Relaxed structures: amorphous Al0.9Ba0.1O1.45 on GaN

The learned potential PET-MAD made the insulator by melting and quenching. DFT then relaxed each cell, the stacks only partly.

A periodic stack with two interfaces, and hydrogen caps where the channel is cut (Al46Ba5Ga120H18N120O83), relaxed in r2SCAN:
392
Lattice="9.5674 5.5237 0 -9.5674 5.5237 0 0 0 47.6647" pbc="T T T"
Ga -0.039 5.526 0.009
Ga -6.418 5.569 0.007
Ga 1.631 2.818 0.053
Ga -9.53 5.529 0.098
Ga -3.176 5.587 0.071
Ga 3.188 5.56 0.123
Ga -1.551 8.314 0.11
N -3.141 1.825 0.584
N 0.01 1.894 0.575
N -4.786 4.624 0.558
N 4.81 4.613 0.568
N 0.079 7.38 0.58
N 3.249 7.42 0.647
N 3.213 1.881 0.676
N -7.939 4.586 0.688
N -1.607 4.622 0.682
N 1.576 4.648 0.689
N 7.987 4.632 0.698
N -3.166 7.413 0.711
Ga 3.195 1.847 2.609
Ga -0.005 1.854 2.573
Ga -4.788 4.602 2.565
Ga -1.594 4.601 2.609
Ga 1.587 4.609 2.621
Ga 4.797 4.601 2.567
Ga 7.966 4.611 2.615
Ga -3.19 7.373 2.629
Ga 0.021 7.367 2.573
Ga 3.194 7.384 2.594
Ga 6.387 7.358 2.556
Ga 1.601 10.117 2.61
N 0 0 3.237
N -4.784 2.762 3.237
N -1.595 2.762 3.237
N 1.595 2.762 3.237
N 4.784 2.762 3.237
N -6.378 5.524 3.237
N -3.189 5.524 3.237
N 0 5.524 3.237
N 3.189 5.524 3.237
N 6.378 5.524 3.237
N -1.595 8.286 3.237
N 1.595 8.286 3.237
Ga 0 0 5.194
Ga -4.784 2.762 5.194
Ga -1.595 2.762 5.194
Ga 1.595 2.762 5.194
Ga 4.784 2.762 5.194
Ga -6.378 5.524 5.194
Ga -3.189 5.524 5.194
Ga 0 5.524 5.194
Ga 3.189 5.524 5.194
Ga 6.378 5.524 5.194
Ga -1.595 8.286 5.194
Ga 1.595 8.286 5.194
N -3.189 1.841 5.835
N 0 1.841 5.835
N 3.189 1.841 5.835
N -7.973 4.603 5.835
N -4.784 4.603 5.835
N -1.595 4.603 5.835
N 1.595 4.603 5.835
N 4.784 4.603 5.835
N 7.973 4.603 5.835
N -3.189 7.365 5.835
N 0 7.365 5.835
N 3.189 7.365 5.835
Ga -3.189 1.841 7.792
Ga 0 1.841 7.792
Ga 3.189 1.841 7.792
Ga -7.973 4.603 7.792
Ga -4.784 4.603 7.792
Ga -1.595 4.603 7.792
Ga 1.595 4.603 7.792
Ga 4.784 4.603 7.792
Ga 7.973 4.603 7.792
Ga -3.189 7.365 7.792
Ga 0 7.365 7.792
Ga 3.189 7.365 7.792
N 0 0 8.432
N -4.784 2.762 8.432
N -1.595 2.762 8.432
N 1.595 2.762 8.432
N 4.784 2.762 8.432
N -6.378 5.524 8.432
N -3.189 5.524 8.432
N 0 5.524 8.432
N 3.189 5.524 8.432
N 6.378 5.524 8.432
N -1.595 8.286 8.432
N 1.595 8.286 8.432
Ga 0 0 10.389
Ga -4.784 2.762 10.389
Ga -1.595 2.762 10.389
Ga 1.595 2.762 10.389
Ga 4.784 2.762 10.389
Ga -6.378 5.524 10.389
Ga -3.189 5.524 10.389
Ga 0 5.524 10.389
Ga 3.189 5.524 10.389
Ga 6.378 5.524 10.389
Ga -1.595 8.286 10.389
Ga 1.595 8.286 10.389
N -3.189 1.841 11.029
N 0 1.841 11.029
N 3.189 1.841 11.029
N -7.973 4.603 11.029
N -4.784 4.603 11.029
N -1.595 4.603 11.029
N 1.595 4.603 11.029
N 4.784 4.603 11.029
N 7.973 4.603 11.029
N -3.189 7.365 11.029
N 0 7.365 11.029
N 3.189 7.365 11.029
H -3.189 1.841 12.049
H 0 1.841 12.049
H 3.189 1.841 12.049
H -7.973 4.603 12.049
H -1.595 4.603 12.049
H 4.784 4.603 12.049
H -3.189 7.365 12.049
H 0 7.365 12.049
H 3.189 7.365 12.049
H -3.189 1.841 16.009
H 0 1.841 16.009
H 3.189 1.841 16.009
H -7.973 4.603 16.009
H -1.595 4.603 16.009
H 4.784 4.603 16.009
H -3.189 7.365 16.009
H 0 7.365 16.009
H 3.189 7.365 16.009
N -3.189 1.841 17.029
N 0 1.841 17.029
N 3.189 1.841 17.029
N -7.973 4.603 17.029
N -4.784 4.603 17.029
N -1.595 4.603 17.029
N 1.595 4.603 17.029
N 4.784 4.603 17.029
N 7.973 4.603 17.029
N -3.189 7.365 17.029
N 0 7.365 17.029
N 3.189 7.365 17.029
Ga 0 0 17.669
Ga -4.784 2.762 17.669
Ga -1.595 2.762 17.669
Ga 1.595 2.762 17.669
Ga 4.784 2.762 17.669
Ga -6.378 5.524 17.669
Ga -3.189 5.524 17.669
Ga 0 5.524 17.669
Ga 3.189 5.524 17.669
Ga 6.378 5.524 17.669
Ga -1.595 8.286 17.669
Ga 1.595 8.286 17.669
N 0 0 19.626
N -4.784 2.762 19.626
N -1.595 2.762 19.626
N 1.595 2.762 19.626
N 4.784 2.762 19.626
N -6.378 5.524 19.626
N -3.189 5.524 19.626
N 0 5.524 19.626
N 3.189 5.524 19.626
N 6.378 5.524 19.626
N -1.595 8.286 19.626
N 1.595 8.286 19.626
Ga -3.189 1.841 20.266
Ga 0 1.841 20.266
Ga 3.189 1.841 20.266
Ga -7.973 4.603 20.266
Ga -4.784 4.603 20.266
Ga -1.595 4.603 20.266
Ga 1.595 4.603 20.266
Ga 4.784 4.603 20.266
Ga 7.973 4.603 20.266
Ga -3.189 7.365 20.266
Ga 0 7.365 20.266
Ga 3.189 7.365 20.266
N -3.189 1.841 22.223
N 0 1.841 22.223
N 3.189 1.841 22.223
N -7.973 4.603 22.223
N -4.784 4.603 22.223
N -1.595 4.603 22.223
N 1.595 4.603 22.223
N 4.784 4.603 22.223
N 7.973 4.603 22.223
N -3.189 7.365 22.223
N 0 7.365 22.223
N 3.189 7.365 22.223
Ga 0 0 22.863
Ga -4.784 2.762 22.863
Ga -1.595 2.762 22.863
Ga 1.595 2.762 22.863
Ga 4.784 2.762 22.863
Ga -6.378 5.524 22.863
Ga -3.189 5.524 22.863
Ga 0 5.524 22.863
Ga 3.189 5.524 22.863
Ga 6.378 5.524 22.863
Ga -1.595 8.286 22.863
Ga 1.595 8.286 22.863
N 0 0 24.82
N -4.784 2.762 24.82
N -1.595 2.762 24.82
N 1.595 2.762 24.82
N 4.784 2.762 24.82
N -6.378 5.524 24.82
N -3.189 5.524 24.82
N 0 5.524 24.82
N 3.189 5.524 24.82
N 6.378 5.524 24.82
N -1.595 8.286 24.82
N 1.595 8.286 24.82
Ga 0.002 1.837 25.449
Ga -0.007 7.362 25.439
Ga -3.202 1.853 25.458
Ga -4.787 4.604 25.506
Ga -1.596 4.602 25.468
Ga 1.599 4.608 25.493
Ga 4.774 4.587 25.494
Ga -6.373 7.363 25.473
Ga -3.192 7.357 25.473
Ga 3.189 7.363 25.483
Ga -1.594 10.119 25.471
Ga 1.586 10.128 25.454
N -0.01 1.81 27.373
N -1.599 4.562 27.413
N -6.388 7.343 27.406
N -3.197 7.306 27.397
N -0.042 7.331 27.351
N 3.168 7.355 27.431
N 6.315 7.39 27.402
N -1.624 10.092 27.439
N 1.541 10.117 27.381
N 4.76 4.541 27.459
N -4.823 4.606 27.506
N 1.599 4.61 27.471
Ga -1.604 2.706 27.988
Ga 1.584 2.737 28.047
Ga -0.021 5.524 28.023
Ga 6.339 5.515 27.979
Ga 9.533 5.51 28.044
Ga -1.619 8.223 28.038
Ga 1.535 8.268 28.009
Ga -6.461 5.531 28.051
Ga -3.182 5.495 28.112
Ga 3.202 5.521 28.135
Ga -4.793 8.192 28.14
Ga 4.718 8.288 28.127
O 1.698 2.545 29.808
O 6.401 5.929 29.763
O 1.215 8.237 29.771
O -0.202 0.137 29.931
O -1.427 2.62 29.858
O -2.879 5.106 29.915
O -6.848 5.245 29.865
O -0.205 5.592 29.914
O -4.548 7.736 29.882
O -1.629 7.903 29.882
O 3.533 5.704 29.957
O 4.451 8.256 30.076
Al -1.292 4.25 30.574
Al -0.003 7.312 30.611
Al 7.833 6.484 30.719
Al 5.089 6.634 30.801
Al -3.162 8.067 30.833
Al -6.109 3.993 30.912
Al -8.296 5.468 30.916
Al 1.522 2.956 31.421
Al 2.722 5.542 31.529
Al -3.523 5.31 31.562
O 6.458 4.019 31.687
O 0.065 3.817 31.817
O 6.537 7.181 31.831
O 1.453 6.693 31.943
O -5.112 4.918 31.977
O 1.95 9.621 31.957
O -2.292 4.251 32.143
O 1.322 1.316 32.197
O 2.699 3.931 32.242
O -0.424 8.293 32.166
O 8.572 5.575 32.319
O 4.199 6.159 32.302
O -3.065 6.876 32.278
Al -1.678 9.472 32.597
Al 1.23 8.236 32.786
Al -0.956 4.012 33.196
Al 0.02 0.96 33.42
Al -2.844 1.777 33.558
Ba -5.763 7.025 33.565
O -1.091 2.333 33.834
Al 4.471 5.333 33.823
Al -2.362 6.826 34.124
O -2.141 8.657 34.14
O -1.022 5.475 34.163
O 6.26 5.716 34.2
O 1.462 8.31 34.547
O -3.815 2.762 34.648
O 4.701 3.762 34.601
O -8.96 5.543 34.684
O -3.722 5.81 34.692
O 3.542 6.4 34.876
Al 6.34 4.172 35.074
Al -3.572 4.302 35.542
Al 1.988 6.907 35.564
Al 1.133 9.787 35.704
Al -0.852 5.539 35.947
Al 4.61 7.467 36.007
O -1.759 7.021 36.075
O 0.831 5.797 36.273
O -1.983 4.221 36.454
O -4.718 3.708 36.714
O 7.084 4.264 36.669
O -7.218 4.979 36.781
O 2.872 7.677 36.872
O 0.205 8.954 36.9
O 5.439 6.379 37.011
Al -1.413 8.412 37.098
Al -6.269 3.745 37.526
Al 6.886 5.773 37.628
O -1.482 1.551 37.789
Al -1.902 3.262 37.998
O -1.524 8.115 38.799
Ba 0.994 0.652 38.887
O -0.786 4.242 38.938
Ba 0.94 6.668 38.855
O -3.315 2.992 39.132
O 3.288 9.024 39.248
O 6.876 5.303 39.418
Al -1.693 9.344 40.021
Al -4.794 3.234 40.125
Al 6.732 6.987 40.096
O -0.212 10.116 40.443
Al -1.063 3.946 40.647
O -1.5 2.23 40.872
O 5.125 7.115 40.88
O 2.638 5.969 41.135
O -7.334 6.238 41.139
O -2.148 5.255 41.365
O -2.361 8.269 41.392
O -4.867 4.269 41.511
O 0.393 3.986 41.584
O 0.165 6.807 41.56
Ba 1.707 9.069 41.663
Al 4.169 6.035 41.903
Al 1.222 5.436 42.026
Al -1.48 6.801 42.024
O 5.132 4.595 42.292
Al -3.604 5.051 42.364
Al -3.792 8.471 42.406
Al -6.28 6.272 42.509
O -4.426 6.74 42.524
Ba 0.136 1.418 42.618
O 2.844 2.117 43.536
O -6.874 4.92 43.549
O 1.621 5.412 43.679
O 4.263 6.501 43.691
O 6.937 6.693 43.65
O -2.996 4.109 43.773
O -1.934 6.515 43.769
O 0.033 9.8 43.822
Al 5.859 5.324 43.953
O -3.071 9.013 43.968
Al -3.125 2.54 44.63
Al -8 4.629 44.897
Al -1.801 4.967 44.939
Al 3.406 7.252 45.077
Al -2.947 7.509 45.056
Al -1.257 9.869 45.059
Al 3.153 1.963 45.197
Al 1.551 4.806 45.23
O 6.684 5.256 45.712
O 4.943 7.953 45.738
O 2.159 8.512 45.677
O -1.88 3.185 45.766
O -0.113 5.178 45.812
O -4.73 7.866 45.799
O 1.988 3.178 45.897
O -6.919 5.92 45.926
O -1.63 8.35 45.946
O 2.832 5.825 45.988
O -2.913 5.901 45.953
O 0.073 10.686 45.996
Ga 6.438 5.5 47.548
Ga -4.712 2.765 47.615
Ga -1.597 2.823 47.581
Ga 1.682 8.322 47.569
Ga -4.746 8.271 47.656

A periodic stack with two interfaces, and hydrogen caps where the channel is cut (Al46Ba5Ga120H18N120O83), relaxed in r2SCAN:
392
Lattice="9.5674 5.5237 0 -9.5674 5.5237 0 0 0 47.2516" pbc="T T T"
Ga -6.421 5.461 0.025
Ga 3.153 5.531 -0.001
Ga 6.388 5.503 0.049
Ga -4.843 8.187 0.014
Ga -1.663 8.259 0.013
Ga 1.624 2.734 0.126
Ga -3.164 5.491 0.058
Ga -0.012 5.463 0.07
Ga 4.762 8.225 0.061
N -0.025 1.794 0.536
N 4.756 4.561 0.542
N -4.783 4.566 0.592
N -0.028 7.342 0.554
N -1.598 4.549 0.694
N 1.598 4.593 0.704
N -6.396 7.288 0.732
N -3.22 7.326 0.689
N 3.161 7.339 0.686
N 6.374 7.337 0.685
N -1.616 10.084 0.683
N 1.56 10.093 0.689
Ga -3.188 1.841 2.615
Ga -0.009 1.83 2.564
Ga -4.786 4.602 2.582
Ga -1.595 4.594 2.622
Ga 1.599 4.608 2.628
Ga 4.777 4.597 2.565
Ga -6.375 7.352 2.635
Ga -3.192 7.363 2.613
Ga -0.001 7.369 2.563
Ga 3.181 7.363 2.61
Ga -1.593 10.122 2.609
Ga 1.589 10.123 2.605
N 0 0 3.237
N -4.784 2.762 3.237
N -1.595 2.762 3.237
N 1.595 2.762 3.237
N 4.784 2.762 3.237
N -6.378 5.524 3.237
N -3.189 5.524 3.237
N 0 5.524 3.237
N 3.189 5.524 3.237
N 6.378 5.524 3.237
N -1.595 8.286 3.237
N 1.595 8.286 3.237
Ga 0 0 5.194
Ga -4.784 2.762 5.194
Ga -1.595 2.762 5.194
Ga 1.595 2.762 5.194
Ga 4.784 2.762 5.194
Ga -6.378 5.524 5.194
Ga -3.189 5.524 5.194
Ga 0 5.524 5.194
Ga 3.189 5.524 5.194
Ga 6.378 5.524 5.194
Ga -1.595 8.286 5.194
Ga 1.595 8.286 5.194
N -3.189 1.841 5.834
N 0 1.841 5.834
N 3.189 1.841 5.834
N -7.973 4.603 5.834
N -4.784 4.603 5.834
N -1.595 4.603 5.834
N 1.595 4.603 5.834
N 4.784 4.603 5.834
N 7.973 4.603 5.834
N -3.189 7.365 5.834
N 0 7.365 5.834
N 3.189 7.365 5.834
Ga -3.189 1.841 7.791
Ga 0 1.841 7.791
Ga 3.189 1.841 7.791
Ga -7.973 4.603 7.791
Ga -4.784 4.603 7.791
Ga -1.595 4.603 7.791
Ga 1.595 4.603 7.791
Ga 4.784 4.603 7.791
Ga 7.973 4.603 7.791
Ga -3.189 7.365 7.791
Ga 0 7.365 7.791
Ga 3.189 7.365 7.791
N 0 0 8.432
N -4.784 2.762 8.432
N -1.595 2.762 8.432
N 1.595 2.762 8.432
N 4.784 2.762 8.432
N -6.378 5.524 8.432
N -3.189 5.524 8.432
N 0 5.524 8.432
N 3.189 5.524 8.432
N 6.378 5.524 8.432
N -1.595 8.286 8.432
N 1.595 8.286 8.432
Ga 0 0 10.389
Ga -4.784 2.762 10.389
Ga -1.595 2.762 10.389
Ga 1.595 2.762 10.389
Ga 4.784 2.762 10.389
Ga -6.378 5.524 10.389
Ga -3.189 5.524 10.389
Ga 0 5.524 10.389
Ga 3.189 5.524 10.389
Ga 6.378 5.524 10.389
Ga -1.595 8.286 10.389
Ga 1.595 8.286 10.389
N -3.189 1.841 11.029
N 0 1.841 11.029
N 3.189 1.841 11.029
N -7.973 4.603 11.029
N -4.784 4.603 11.029
N -1.595 4.603 11.029
N 1.595 4.603 11.029
N 4.784 4.603 11.029
N 7.973 4.603 11.029
N -3.189 7.365 11.029
N 0 7.365 11.029
N 3.189 7.365 11.029
H -3.189 1.841 12.049
H 0 1.841 12.049
H 3.189 1.841 12.049
H -7.973 4.603 12.049
H -1.595 4.603 12.049
H 4.784 4.603 12.049
H -3.189 7.365 12.049
H 0 7.365 12.049
H 3.189 7.365 12.049
H -3.189 1.841 16.009
H 0 1.841 16.009
H 3.189 1.841 16.009
H -7.973 4.603 16.009
H -1.595 4.603 16.009
H 4.784 4.603 16.009
H -3.189 7.365 16.009
H 0 7.365 16.009
H 3.189 7.365 16.009
N -3.189 1.841 17.029
N 0 1.841 17.029
N 3.189 1.841 17.029
N -7.973 4.603 17.029
N -4.784 4.603 17.029
N -1.595 4.603 17.029
N 1.595 4.603 17.029
N 4.784 4.603 17.029
N 7.973 4.603 17.029
N -3.189 7.365 17.029
N 0 7.365 17.029
N 3.189 7.365 17.029
Ga 0 0 17.669
Ga -4.784 2.762 17.669
Ga -1.595 2.762 17.669
Ga 1.595 2.762 17.669
Ga 4.784 2.762 17.669
Ga -6.378 5.524 17.669
Ga -3.189 5.524 17.669
Ga 0 5.524 17.669
Ga 3.189 5.524 17.669
Ga 6.378 5.524 17.669
Ga -1.595 8.286 17.669
Ga 1.595 8.286 17.669
N 0 0 19.626
N -4.784 2.762 19.626
N -1.595 2.762 19.626
N 1.595 2.762 19.626
N 4.784 2.762 19.626
N -6.378 5.524 19.626
N -3.189 5.524 19.626
N 0 5.524 19.626
N 3.189 5.524 19.626
N 6.378 5.524 19.626
N -1.595 8.286 19.626
N 1.595 8.286 19.626
Ga -3.189 1.841 20.266
Ga 0 1.841 20.266
Ga 3.189 1.841 20.266
Ga -7.973 4.603 20.266
Ga -4.784 4.603 20.266
Ga -1.595 4.603 20.266
Ga 1.595 4.603 20.266
Ga 4.784 4.603 20.266
Ga 7.973 4.603 20.266
Ga -3.189 7.365 20.266
Ga 0 7.365 20.266
Ga 3.189 7.365 20.266
N -3.189 1.841 22.223
N 0 1.841 22.223
N 3.189 1.841 22.223
N -7.973 4.603 22.223
N -4.784 4.603 22.223
N -1.595 4.603 22.223
N 1.595 4.603 22.223
N 4.784 4.603 22.223
N 7.973 4.603 22.223
N -3.189 7.365 22.223
N 0 7.365 22.223
N 3.189 7.365 22.223
Ga 0 0 22.863
Ga -4.784 2.762 22.863
Ga -1.595 2.762 22.863
Ga 1.595 2.762 22.863
Ga 4.784 2.762 22.863
Ga -6.378 5.524 22.863
Ga -3.189 5.524 22.863
Ga 0 5.524 22.863
Ga 3.189 5.524 22.863
Ga 6.378 5.524 22.863
Ga -1.595 8.286 22.863
Ga 1.595 8.286 22.863
N 0 0 24.82
N -4.784 2.762 24.82
N -1.595 2.762 24.82
N 1.595 2.762 24.82
N 4.784 2.762 24.82
N -6.378 5.524 24.82
N -3.189 5.524 24.82
N 0 5.524 24.82
N 3.189 5.524 24.82
N 6.378 5.524 24.82
N -1.595 8.286 24.82
N 1.595 8.286 24.82
Ga -3.192 1.846 25.442
Ga -0.008 1.846 25.423
Ga 1.596 4.615 25.447
Ga -6.359 7.366 25.419
Ga -7.978 4.612 25.456
Ga -4.771 4.613 25.474
Ga -1.587 4.61 25.461
Ga 4.791 4.598 25.491
Ga -3.174 7.383 25.519
Ga -0.007 7.368 25.524
Ga 3.179 7.374 25.456
Ga -1.604 10.116 25.494
N -0.017 1.903 27.349
N -6.32 7.385 27.316
N -3.204 1.894 27.364
N -1.538 4.639 27.387
N 1.638 4.629 27.39
N 7.955 4.617 27.439
N -8.003 4.673 27.39
N -4.74 4.655 27.431
N 3.157 7.42 27.4
N 4.806 4.629 27.456
N -3.121 7.441 27.47
N 0.018 7.37 27.523
Ga 1.632 2.739 27.871
Ga -0.047 0.098 27.984
Ga -4.787 2.81 27.997
Ga -1.615 2.808 27.986
Ga -6.37 5.588 27.977
Ga 3.214 5.575 27.996
Ga 0.058 5.506 28.091
Ga -3.124 5.598 28.088
Ga 6.393 5.587 28.069
Ga -4.756 8.284 28.126
Ga 1.578 8.369 28.087
Ga -1.549 8.33 28.299
O 1.917 2.707 29.662
O -0.415 0.275 29.805
O -1.703 2.872 29.848
O -6.381 5.587 29.82
O -2.598 5.647 29.81
O 4.341 8.232 29.828
O 3.203 5.589 29.914
O 6.267 6.108 29.854
O -4.832 8 29.909
O 1.561 8.884 29.92
O 0.305 5.017 29.991
O -1.143 8.586 30.11
Al -6.374 3.925 30.505
Al 1.972 4.313 30.452
Al -1.456 4.54 30.507
Al 4.67 6.583 30.57
Al 0.071 9.792 30.597
Al -6.309 7.403 30.682
Al -1.697 1.241 30.777
O 2.793 3.463 31.732
O 7.74 5.525 32.147
Ba -3.391 7.343 32.075
O 0.8 10.459 32.069
O -0.833 2.177 32.179
O -6.274 3.855 32.197
O -1.606 4.93 32.178
O -5.899 6.551 32.175
O 5.08 6.697 32.199
Ba 0.309 6.851 32.767
Al -7.112 5.462 32.886
Al -0.206 0.65 33.003
Al 6.199 5.711 33.076
Al -0.897 3.672 33.179
Al 2.085 3.121 33.297
O 0.75 4.279 33.267
O 1.441 1.456 33.462
O 5.544 4.147 33.47
Al 3.509 8.584 33.815
O 2.613 7.039 33.881
O -7.117 4.469 34.37
O -4.545 3.251 34.556
O 3.006 3.926 34.58
O 9.228 5.398 34.621
O 6.703 6.515 34.636
O -1.531 3.379 34.748
O -1.519 7.218 34.691
Al 2.548 5.656 34.966
Al 4.851 4.076 35.081
Al -3.083 2.713 35.208
Al 1.117 10.181 35.47
Al 7.769 5.466 35.602
O 6.75 4.107 35.822
O 0.973 5.834 35.761
Al -2.633 7.899 35.916
O -4.472 7.975 35.902
O 4.064 5.588 35.981
Al -0.178 7.141 35.962
O 0.501 8.695 36.041
Ba 0.445 3.255 36.631
O -8.159 5.616 36.832
O -2.969 2.752 37.033
O 8.085 5.941 37.236
O -1.497 7.319 37.228
Al 3.829 6.48 37.494
O 2.817 2.398 37.566
Al -5.075 8.08 37.577
O 3.355 8.121 37.572
O -1.187 4.683 38.142
Al -7.461 6.463 38.123
Al 6.897 6.828 38.065
O -4.068 6.793 38.208
Al -2.6 3.767 38.488
O 5.32 6.27 38.48
Ba -0.029 9.629 38.612
O 2.907 5.547 38.681
Al -1.026 6.325 38.688
O 5.042 3.6 38.94
O 0.768 1.47 39.044
Al -5.973 3.517 38.969
O -6.422 5.274 38.998
O 0.517 7.067 39.071
O -4.205 4.073 39.23
O -1.952 2.326 39.37
Al -4.748 5.741 39.402
Al 4.507 5.15 39.675
Al -3.377 7.856 39.704
O -2.217 6.465 39.948
Al 1.941 6.405 39.989
Al -0.468 1.708 40.173
O 2.715 8.359 40.387
O -2.187 8.967 40.368
O -4.7 6.974 40.65
O 8.699 5.728 40.848
O 3.432 5.864 41.001
O 5.738 5.447 41.052
O 0.785 5.673 41.167
Al 7.338 4.862 41.399
O 0.343 2.678 41.472
Ba -0.94 7.427 41.994
Al 0.231 4.365 42.059
Al 4.694 6.5 42.053
Al 2.879 9.039 42.05
O -5.526 4.796 42.168
Al -4.927 6.412 42.264
Al 1.583 2.193 42.647
O 3.352 1.942 42.983
O -1.156 4.748 43.044
O 3.442 7.548 42.998
O 1.441 9.433 42.959
O -1.939 9.811 43.043
O -3.472 6.857 43.132
O 6.008 7.027 43.083
O 1.506 3.913 43.256
O 1.258 1.088 43.948
Al -8.163 4.84 44.41
Al -1.536 4.554 44.679
Al -6.589 7.159 44.719
Al 6.302 7.296 44.7
Al 3.167 7.461 44.7
Al -1.74 10.027 44.685
Al 1.648 4.491 44.85
Al -3.325 7.204 44.765
O -2.048 2.955 45.374
O 2.773 5.778 45.374
O 1.954 8.493 45.436
O -0.131 10.362 45.437
O 0.042 4.93 45.523
O -6.737 5.539 45.472
O -2.686 5.68 45.504
O 6.777 5.735 45.489
O -4.897 7.58 45.5
O 4.758 7.769 45.513
O -2.171 8.429 45.45
O 2.209 3.016 45.647
Ga -1.638 2.739 47.234
Ga 1.594 8.291 47.213
Ga -0.023 10.949 47.218
